Relaxed structures: P4/nmm BaHCl(001) on F-43m ZnTe(100)

2 cells of BaHCl(001) on 2 of ZnTe(100), with [1-10] along [001]; the film is strained by −1.5% and −1.5% in the plane and +1.8% along its normal. The learned potential PET-MAD placed the film on the substrate, for up to three pairs of terminations. DFT then relaxed up to 6 Å on each side of the interface, with the rest of the substrate held and the rest of the film rigid, and the same atoms of each slab alone.

The interface (12 Ba, 12 Cl, 12 H, 12 Te and 12 Zn atoms), relaxed in r2SCAN+rVV10:
60
Lattice="4.303 4.303 0 -4.303 4.303 0 0 0 51.2" pbc="T T F"
Zn -0.003 0.005 6.706
Te 0.004 6.177 6.75
Te 0.002 2.439 6.754
Zn -2.15 2.154 8.345
Zn -2.147 6.455 8.343
Te -2.165 4.304 9.881
Te 2.165 4.303 9.88
Zn 0 0 11.405
Zn 0 4.303 11.405
Te 0 2.151 12.927
Te 0 6.455 12.927
Zn -2.151 2.151 14.448
Zn 2.151 2.151 14.448
Te -2.151 4.303 15.969
Te 2.151 4.303 15.969
Zn 0 0 17.491
Zn 0 4.303 17.491
Te 0 2.166 19.017
Te 0 6.443 18.997
Zn -2.129 6.449 20.531
Zn 2.129 6.449 20.532
Te -2.406 4.314 22.079
Te 2.408 4.314 22.079
Zn 0.001 4.016 22.593
Cl 0.004 2.44 24.637
Cl 0.005 6.529 24.833
Ba -2.179 4.477 25.759
Ba 2.189 4.477 25.758
H 0.005 0.205 27.286
H -2.115 2.328 27.286
H 2.126 2.328 27.285
H 0.005 4.446 27.288
Ba 0.005 2.333 28.828
Ba 0.005 6.621 28.768
Cl -2.146 4.478 29.835
Cl 2.157 4.478 29.835
Cl 0.005 2.326 32.031
Cl 0.005 6.629 32.031
Ba -2.146 4.478 33.063
Ba 2.157 4.478 33.063
H 0.006 0.174 34.592
H -2.148 2.327 34.59
H 2.155 2.327 34.59
H 0.006 4.477 34.592
Ba 0.005 2.326 36.119
Ba 0.005 6.629 36.119
Cl -2.146 4.478 37.151
Cl 2.157 4.478 37.151
Cl 0.005 2.326 39.347
Cl 0.005 6.629 39.347
Ba -2.15 4.479 40.376
Ba 2.153 4.479 40.376
H 0.003 0.173 41.902
H -2.151 2.325 41.901
H 2.151 2.325 41.901
H 0.003 4.476 41.902
Ba 0.004 2.329 43.431
Ba 0.004 6.631 43.431
Cl -2.148 4.481 44.513
Cl 2.155 4.481 44.513

The strained slab of P4/nmm BaHCl(001) alone (12 Ba, 12 Cl and 12 H atoms), relaxed in r2SCAN+rVV10:
36
Lattice="4.303 4.303 0 -4.303 4.303 0 0 0 33.6" pbc="T T F"
Cl 0.007 2.337 6.873
Cl 0.012 6.639 6.874
Ba -2.141 4.484 7.956
Ba 2.16 4.487 7.954
H 0.008 0.179 9.488
H -2.139 2.329 9.492
H 2.162 2.331 9.486
H 0.009 4.484 9.489
Ba 0.01 2.33 11.015
Ba 0.01 6.638 11.019
Cl -2.144 4.482 12.049
Cl 2.159 4.482 12.049
Cl 0.007 2.33 14.245
Cl 0.007 6.633 14.245
Ba -2.144 4.482 15.277
Ba 2.159 4.482 15.277
H 0.008 0.178 16.806
H -2.146 2.331 16.804
H 2.157 2.331 16.804
H 0.008 4.481 16.806
Ba 0.007 2.33 18.333
Ba 0.007 6.633 18.333
Cl -2.144 4.482 19.365
Cl 2.159 4.482 19.365
Cl 0.007 2.33 21.561
Cl 0.007 6.633 21.561
Ba -2.147 4.484 22.59
Ba 2.156 4.484 22.59
H 0.005 0.177 24.116
H -2.149 2.33 24.115
H 2.154 2.33 24.115
H 0.005 4.48 24.116
Ba 0.006 2.333 25.645
Ba 0.006 6.636 25.645
Cl -2.146 4.486 26.727
Cl 2.157 4.486 26.727

The interface (12 Ba, 12 Cl, 12 H, 12 Te and 12 Zn atoms), relaxed in r2SCAN+rVV10:
60
Lattice="4.303 4.303 0 -4.303 4.303 0 0 0 56" pbc="T T F"
Te 0.006 6.438 7.425
Zn -1.569 6.461 9.352
Zn 1.576 6.464 9.357
Te -2.152 4.312 10.747
Te 2.153 4.307 10.745
Zn 0 0.021 12.286
Zn 0.001 4.281 12.283
Te 0 2.151 13.797
Te 0 6.455 13.797
Zn -2.151 2.151 15.319
Zn 2.151 2.151 15.319
Te -2.151 4.303 16.84
Te 2.151 4.303 16.84
Zn 0 0 18.361
Zn 0 4.303 18.361
Te 0 2.151 19.883
Te 0 6.455 19.883
Zn -2.136 6.457 21.384
Zn 2.129 6.457 21.408
Te -2.111 4.323 22.926
Te 2.194 4.289 22.926
Zn 0.068 0.561 24.341
Zn 0.068 3.753 24.337
Te -0.316 2.159 26.205
Cl 2.953 4.294 28.867
Cl -1.348 4.374 28.859
Ba 0.81 2.183 29.888
Ba 0.816 6.487 29.894
H -1.344 2.185 31.406
H -3.492 4.332 31.408
H 0.81 4.34 31.408
H -1.335 6.487 31.411
Ba -1.34 4.337 32.932
Ba 2.962 4.335 32.931
Cl 0.811 2.185 33.953
Cl 0.811 6.488 33.953
Cl -1.341 4.336 36.149
Cl 2.962 4.336 36.149
Ba 0.811 2.185 37.18
Ba 0.811 6.488 37.18
H -1.34 2.184 38.709
H -3.494 4.337 38.708
H 0.809 4.337 38.708
H -1.34 6.487 38.709
Ba -1.341 4.336 40.237
Ba 2.962 4.336 40.237
Cl 0.811 2.185 41.269
Cl 0.811 6.488 41.269
Cl -1.341 4.336 43.465
Cl 2.962 4.336 43.465
Ba 0.808 2.186 44.494
Ba 0.808 6.489 44.494
H -1.343 2.183 46.02
H -3.497 4.335 46.019
H 0.806 4.335 46.019
H -1.343 6.486 46.02
Ba -1.342 4.338 47.549
Ba 2.961 4.338 47.549
Cl 0.809 2.188 48.631
Cl 0.809 6.491 48.631
